Relaxed structures from a DFT study of an O vacancy near the interface of amorphous Al2O3 on amorphous InGaZnO4

They can include metastable forms and reference structures, such as a clean host or a free molecule. Learned potentials proposed many of the starting structures, and made any amorphous part.

A periodic cell (Al52Ga20In20O157Zn20), relaxed in HSE06:
269
Lattice="11 0 0 0 11 0 0 0 25.6374" pbc="T T T"
Ga 8.325 3.728 0.25
O 7.577 9.472 0.224
O 0.27 9.908 0.211
In 2.583 3.953 0.453
O 5.673 7.21 0.548
Zn 6.872 0.22 0.632
Zn 3.554 0.552 0.633
Ga 5.686 5.326 1.031
O 8.966 5.314 1.041
In 3.584 7.534 1.025
In 9.407 9.076 1.041
In 10.948 6.13 1.135
O 1.408 7.705 1.085
O 5.832 3.242 1.162
O 3.833 5.409 1.24
O 3.063 2.22 1.611
O 9.088 2.678 1.596
Zn 10.994 2.886 1.602
O 3.344 9.818 1.555
O 0.399 0.953 1.712
Zn 1.467 9.649 1.803
O 0.911 4.476 2.178
O 5.798 0.296 2.306
Ga 5.816 2.116 2.549
O 9.66 7.52 2.504
O 8.816 10.552 2.487
O 6.373 5.596 2.822
Zn 8.432 5.781 2.89
O 4.305 7.713 3.042
Ga 10.379 0.29 3.072
Ga 2.85 2.026 3.409
In 4.276 9.889 3.435
Zn 8.857 2.86 3.498
O 0.418 9.717 3.473
O 1.077 6.722 3.689
O 7.169 2.047 3.798
O 4.606 2.669 3.865
Ga 10.749 7.97 3.935
Zn 5.006 4.681 3.951
Ga 1.363 4.878 3.951
O 2.903 0.35 4.098
In 7.386 10.912 4.122
O 9.284 4.558 4.242
Zn 2.895 7.125 4.236
In 6.011 7.343 4.278
O 1.66 3.011 4.36
O 6.024 9.401 4.395
O 10.126 1.458 4.47
O 3.223 5.189 4.545
O 7.88 6.919 5.013
Zn 1.617 10.181 5.017
O 2.979 8.833 5.11
Ga 5.699 2.41 5.492
O 6.17 4.212 5.504
O 8.743 10.077 5.502
Zn 0.137 2.968 5.665
O 10.62 8.115 5.727
O 6.577 0.888 5.934
O 0.863 4.919 5.869
In 8.232 5.021 5.936
O 5.056 6.853 6.119
In 2.796 4.04 6.353
In 9.775 0.547 6.468
O 4.14 2.325 6.58
In 8.649 8.236 6.565
Zn 0.28 6.55 6.705
O 0.827 10.743 6.715
In 3.863 8.309 6.922
O 9.739 2.602 7.025
Zn 2.734 0.954 7.117
O 1.494 2.548 7.184
O 4.146 10.408 7.289
Zn 5.628 5.413 7.383
O 9.393 6.313 7.359
O 1.73 7.712 7.607
In 6.372 10.829 7.663
O 7.426 4.444 7.77
O 7.064 8.827 7.817
Ga 0.825 9.326 7.919
O 3.988 4.502 7.987
O 8.444 0.431 8.134
In 8.088 2.562 8.486
Ga 4.417 2.732 8.553
O 6.086 1.897 8.657
O 10.139 9.068 8.65
In 0.253 3.019 8.818
Zn 8.559 5.514 8.998
O 4.192 8.343 9.019
O 3.332 1.184 9.126
Ga 3.885 10.242 9.177
O 5.909 6.123 9.281
O 1.977 9.786 9.356
O 10.977 1.101 9.575
O 9.432 3.783 9.618
Zn 2.264 7.614 9.576
In 6.286 8.15 9.647
O 5.695 10.393 9.778
O 1.687 3.897 10.009
In 9.377 10.91 9.955
Ga 9.991 7.902 10.143
Zn 1.673 0.514 10.188
O 8.335 7.05 10.222
O 4.524 3.448 10.368
Ga 4.705 5.305 10.388
O 0.498 6.933 10.394
Zn 6.142 1.238 10.56
O 8.097 1.472 10.59
O 3.222 6.448 10.777
Ga 2.878 3.019 11.188
O 9.761 9.372 11.304
In 1.232 5.345 11.594
In 9.189 2.825 11.714
O 2.188 1.425 11.763
O 3.366 9.377 11.906
O 5.449 5.944 12.04
Zn 7.546 6.255 11.971
Ga 4.218 7.535 12.009
O 5.88 8.502 11.951
O 10.946 3.707 12.181
O 5.27 1.227 12.255
O 8.138 4.504 12.408
Zn 4.982 10.345 12.439
O 2.862 4.271 12.504
O 10.164 1.15 12.848
Ga 0.988 1.288 13.146
Ga 9.795 8.908 13.092
O 8.287 7.747 13.196
O 0.547 8.255 13.448
Ga 2.277 9.12 13.394
Zn 4.355 4.911 13.46
O 3.276 7.348 13.548
Ga 5.939 2.046 13.723
O 0.619 5.576 13.668
O 7.792 2.187 13.822
Ga 6.68 8.431 13.763
Al 0.014 3.973 13.931
O 5.883 3.85 14.025
O 1.517 10.754 14.002
Al 7.771 4.054 14.074
O 6.241 10.181 14.085
O 1.038 2.622 14.385
O 9.489 9.922 14.567
Al 0.659 6.948 14.671
In 9.306 1.052 14.814
O 9.489 3.844 14.853
O 7.479 5.569 15.046
O 5.75 7.601 15.223
O 3.076 9.207 15.162
O 5.325 1.447 15.405
O 4.144 5.687 15.384
Al 3.65 7.493 15.363
O 10.197 7.21 15.6
Al 6.19 10.922 15.687
Al 5.848 5.66 15.843
O 1.981 6.741 15.771
Al 1.927 10.412 15.758
O 3.083 3.393 15.909
Al 9.822 8.953 16.011
Al 8.639 6.468 16.083
O 7.839 0.272 16.23
Al 1.405 2.522 16.159
Al 2.493 5.044 16.164
O 2.236 0.99 16.369
O 10.528 1.858 16.45
O 0.708 4.253 16.411
O 8.201 8.235 16.372
Al 4.597 2.729 16.48
O 0.411 9.655 16.456
Al 9.853 3.562 16.693
O 5.761 4.074 16.801
O 5.526 9.743 16.798
Al 6.514 8.214 16.927
O 8.085 2.758 17.234
O 8.918 5.107 17.206
O 3.97 7.672 17.319
O 6.661 6.391 17.358
Al 7.3 4.26 17.639
O 2.696 10.127 17.73
Al 7.926 1.11 17.785
O 2.595 5.231 17.925
Al 4.196 9.322 17.869
O 4.292 1.89 17.987
Al 2.621 1.018 18.221
O 1.531 2.536 18.154
Al 0.921 9.57 18.185
Al 2.751 6.898 18.379
O 10.269 3.466 18.545
Al 1.125 4.316 18.524
O 6.503 0.492 18.643
O 1.353 7.918 18.591
Al 10.865 1.773 18.741
O 6.763 8.49 18.709
O 10.186 9.1 18.743
O 9.296 0.766 18.834
O 0.874 0.215 18.894
O 0.089 5.729 18.883
Al 7.211 6.769 19.126
Al 9.453 5.015 19.242
O 7.46 4.72 19.334
O 8.932 6.799 19.332
Al 10.668 7.411 19.301
Al 5.132 1.435 19.515
O 4.591 9.346 19.647
Al 6.484 9.963 19.814
Al 9.236 10.226 19.775
O 3.417 0.754 19.939
O 3.492 6.781 19.989
O 1.848 4.284 20.327
O 5.971 6.392 20.343
O 5.963 2.824 20.423
O 0.408 1.908 20.526
Al 4.915 7.782 20.733
Al 0.837 0.175 20.763
Al 6.147 4.631 20.77
O 1.899 9.689 20.815
O 5.792 0.371 20.927
O 9.764 4.689 20.973
Al 2.954 5.48 21.042
O 0.047 7.422 21.034
Al 3.619 10.265 20.986
O 10.252 10.459 21.182
O 6.342 8.815 21.391
Al 1.304 3.038 21.45
O 4.37 4.559 21.627
Al 6.648 1.746 21.749
Al 0.065 5.742 21.827
Al 1.567 8.141 21.765
O 3.678 8.451 21.937
Al 7.72 9.692 22.036
O 1.863 6.331 22.146
O 8.274 2.381 22.219
O 7.162 4.852 22.296
Al 8.851 4.202 22.418
O 2.674 2.436 22.467
O 0.999 0.382 22.556
O 0.503 4.023 22.644
O 3.881 10.96 22.71
Al 4.14 3.322 22.87
Al 10.579 10.221 22.937
O 9.063 9.056 23.019
O 7.184 0.169 23.054
O 5.602 2.327 23.095
O 9.795 5.918 23.109
Al 2.468 0.843 23.28
O 0.733 8.819 23.274
O 5.047 6.579 23.437
Al 4.169 8.047 23.579
Al 5.418 10.951 23.631
Al 6.541 5.792 23.673
Al 8.578 1.573 23.797
Al 9.28 7.438 23.768
O 9.972 0.517 24.192
O 9.308 3.543 24.18
O 7.584 7.15 24.186
O 5.42 9.227 24.168
Al 0.081 3.931 24.316
O 4.063 3.478 24.632
O 2.853 8.112 24.719
O 2.142 0.544 24.942
Al 5.715 2.682 25.01
Al 1.051 8.391 25.001
O 6.639 4.619 25.053
Al 6.564 8.258 25.126
O 5.203 0.836 25.185
O 7.489 1.984 25.163
O 0.994 5.127 25.213
O 10.264 7.657 25.234
O 0.577 2.572 25.319
Al 0.432 0.748 25.478

A periodic cell (Al52Ga20In20O158Zn20), relaxed in r2SCAN:
270
Lattice="11 0 0 0 11 0 0 0 25.6374" pbc="T T T"
Ga 8.29 3.776 0.163
O 7.518 9.49 0.281
In 2.502 3.949 0.409
O 5.639 7.092 0.425
O 0.02 10.283 0.481
Zn 3.53 0.567 0.675
Zn 6.94 0.289 0.779
Ga 5.648 5.251 1.019
O 1.428 7.745 1.039
O 5.869 3.262 1.124
O 8.954 5.346 1.064
In 3.593 7.495 1.082
In 9.383 9.196 1.082
O 3.795 5.349 1.284
In 10.872 6.291 1.359
O 8.974 2.712 1.545
O 3.321 9.808 1.517
O 3.201 2.271 1.615
Zn 10.813 3.173 1.633
Zn 1.416 9.636 1.6
O 0.46 1.352 1.812
O 0.948 4.613 2.137
O 5.718 0.344 2.349
O 8.718 10.772 2.445
Ga 5.636 2.18 2.54
O 9.549 7.631 2.583
O 6.329 5.622 2.806
Zn 8.347 5.815 2.912
Ga 10.376 0.436 2.966
O 4.288 7.734 3.063
Ga 2.74 2.084 3.367
O 0.361 9.823 3.41
In 4.22 9.936 3.436
Zn 8.742 2.893 3.462
O 0.964 6.814 3.647
O 7.03 2.158 3.789
O 4.496 2.776 3.889
Zn 4.933 4.77 3.947
Ga 1.312 4.96 3.959
Ga 10.671 8.123 3.988
O 2.859 0.424 4.09
In 7.337 10.993 4.129
O 9.273 4.575 4.205
Zn 2.808 7.207 4.226
O 1.577 3.091 4.323
In 6.001 7.389 4.311
O 10.033 1.522 4.444
O 5.974 9.456 4.429
O 3.153 5.29 4.551
O 7.884 6.94 5.015
Zn 1.548 10.271 4.962
O 2.91 8.905 5.086
Ga 5.676 2.482 5.458
O 6.12 4.301 5.502
O 8.715 10.078 5.457
Zn 0.061 3.01 5.615
O 10.633 8.2 5.791
O 6.581 0.969 5.941
O 0.803 4.972 5.861
In 8.235 5.025 5.94
O 5.017 6.888 6.122
In 9.729 0.586 6.423
In 2.753 4.085 6.352
O 4.11 2.364 6.567
In 8.63 8.275 6.606
Zn 0.253 6.584 6.73
O 0.797 10.795 6.691
In 3.817 8.348 6.909
O 9.684 2.664 6.995
Zn 2.687 0.98 7.084
O 1.444 2.573 7.133
O 4.104 10.448 7.281
Zn 5.604 5.437 7.357
O 9.373 6.33 7.369
O 1.713 7.726 7.591
In 6.317 10.864 7.65
O 7.387 4.458 7.77
O 7.006 8.855 7.81
Ga 0.778 9.338 7.859
O 3.957 4.545 7.999
O 8.414 0.438 8.102
In 8.052 2.572 8.476
Ga 4.381 2.751 8.525
O 6.044 1.903 8.637
O 10.087 9.067 8.609
In 0.223 3.063 8.788
Zn 8.502 5.529 9.005
O 4.149 8.371 9.021
O 3.276 1.215 9.106
Ga 3.833 10.272 9.186
O 5.894 6.142 9.252
O 1.913 9.807 9.324
O 10.915 1.142 9.555
O 9.399 3.812 9.613
Zn 2.244 7.65 9.57
In 6.255 8.176 9.655
O 5.644 10.426 9.797
In 9.334 10.907 9.933
O 1.706 3.896 9.972
Ga 9.975 7.902 10.119
Zn 1.605 0.535 10.152
O 8.308 7.069 10.212
Ga 4.686 5.3 10.343
O 4.537 3.435 10.351
O 0.488 6.936 10.352
Zn 6.082 1.29 10.549
O 8.045 1.477 10.569
O 3.198 6.44 10.752
Ga 2.882 2.996 11.165
O 9.772 9.375 11.284
In 1.251 5.348 11.559
O 2.182 1.401 11.731
In 9.183 2.813 11.681
O 5.889 8.498 11.933
O 3.369 9.363 11.856
O 5.446 5.932 12.007
Zn 7.534 6.252 11.952
Ga 4.222 7.519 11.982
O 10.961 3.685 12.128
O 5.224 1.233 12.248
O 8.147 4.51 12.389
Zn 4.998 10.337 12.383
O 2.871 4.249 12.487
O 10.159 1.13 12.819
Ga 0.985 1.28 13.12
Ga 9.811 8.905 13.075
O 8.304 7.732 13.18
Zn 4.356 4.905 13.443
O 0.565 8.243 13.414
Ga 2.292 9.115 13.358
O 3.288 7.326 13.525
O 0.624 5.562 13.637
Ga 5.933 2.041 13.706
O 7.792 2.177 13.799
Ga 6.697 8.422 13.751
Al 0.014 3.958 13.875
O 5.886 3.848 14.01
O 1.529 10.747 13.974
Al 7.782 4.046 14.055
O 6.257 10.178 14.05
O 1.057 2.628 14.353
Al 0.683 6.936 14.642
O 9.511 9.903 14.565
In 9.307 1.036 14.805
O 9.508 3.833 14.83
O 7.493 5.554 15.034
O 3.109 9.201 15.127
O 5.765 7.592 15.212
Al 3.673 7.484 15.348
O 5.332 1.433 15.391
O 4.164 5.674 15.379
O 10.23 7.187 15.588
O 2.002 6.729 15.745
Al 1.954 10.402 15.724
Al 6.197 10.904 15.663
Al 5.866 5.643 15.842
O 3.091 3.385 15.908
Al 9.852 8.931 16.014
Al 1.413 2.506 16.132
Al 8.673 6.44 16.06
O 7.844 0.234 16.233
Al 2.517 5.045 16.173
O 2.248 0.979 16.348
O 10.562 1.848 16.409
O 8.224 8.206 16.354
O 0.461 9.62 16.43
Al 4.606 2.71 16.467
O 0.729 4.238 16.461
Al 9.871 3.535 16.687
O 5.778 4.049 16.799
O 5.542 9.732 16.785
Al 6.538 8.207 16.916
O 8.11 2.712 17.19
O 8.94 5.08 17.189
O 4.011 7.653 17.32
O 6.681 6.371 17.362
Al 7.335 4.213 17.619
O 2.724 10.111 17.706
Al 7.925 1.074 17.794
O 2.633 5.222 17.942
Al 4.228 9.307 17.883
O 4.292 1.853 17.966
Al 2.626 0.99 18.206
O 1.539 2.496 18.166
Al 0.999 9.513 18.154
Al 2.86 6.873 18.444
Al 1.149 4.289 18.507
O 10.268 3.424 18.57
O 1.424 7.864 18.599
O 6.508 0.48 18.685
O 6.819 8.496 18.692
O 10.235 9.027 18.66
O 9.35 0.752 18.787
Al 10.904 1.753 18.776
O 0.873 0.154 18.905
O 0.096 5.671 18.924
Al 7.237 6.797 19.103
O 7.529 4.579 19.329
Al 9.452 4.96 19.287
Al 10.714 7.362 19.288
O 8.952 6.754 19.363
Al 5.098 1.384 19.497
O 4.615 9.37 19.624
Al 9.521 10.251 19.718
Al 6.399 9.891 19.822
O 3.365 0.764 19.953
O 3.576 6.722 20.066
O 1.852 4.229 20.319
O 6.052 6.289 20.303
O 5.967 2.732 20.411
O 8.019 10.144 20.543
O 0.425 1.851 20.578
Al 6.194 4.535 20.703
Al 0.976 0.13 20.792
O 2.004 9.652 20.801
O 5.64 0.281 20.97
Al 2.97 5.396 21.036
O 0.121 7.403 21.01
Al 3.729 10.256 21.009
O 9.739 4.673 21.066
Al 5.007 7.504 21.091
O 10.44 10.319 21.186
Al 1.306 3.016 21.486
O 6.309 8.701 21.49
O 4.396 4.476 21.59
Al 6.56 1.637 21.735
Al 0.119 5.744 21.812
Al 1.667 8.118 21.754
O 3.675 8.451 21.995
O 8.232 2.187 22.218
O 7.188 4.738 22.246
O 1.932 6.296 22.151
Al 7.679 9.557 22.157
Al 8.779 3.921 22.351
O 2.68 2.392 22.468
O 1.084 0.274 22.606
O 0.581 4.069 22.661
O 3.875 10.923 22.834
Al 4.139 3.28 22.856
O 5.199 6.641 22.962
Al 10.7 10.139 22.985
O 7.128 0.041 23.142
O 5.595 2.284 23.101
O 9.117 9.06 23.075
O 10.145 6.054 23.283
Al 2.48 0.849 23.361
O 0.819 8.641 23.356
Al 6.598 5.769 23.565
Al 4.225 7.964 23.582
Al 8.449 1.292 23.773
Al 5.379 10.871 23.765
Al 9.345 7.472 23.86
O 9.259 3.765 24.12
O 7.609 7.14 24.149
O 10.008 0.575 24.155
Al 10.968 4.418 24.254
O 5.394 9.144 24.257
O 4.055 3.505 24.611
O 2.97 7.653 24.694
Al 1.163 7.541 24.817
O 2.065 0.778 25.036
Al 5.706 2.665 24.989
O 6.603 4.619 24.968
O 7.49 1.958 25.119
O 0.983 5.637 25.136
Al 6.604 8.222 25.18
O 5.196 0.834 25.252
O 0.562 3.007 25.35
O 10.227 7.728 25.363
Al 0.364 0.998 25.572
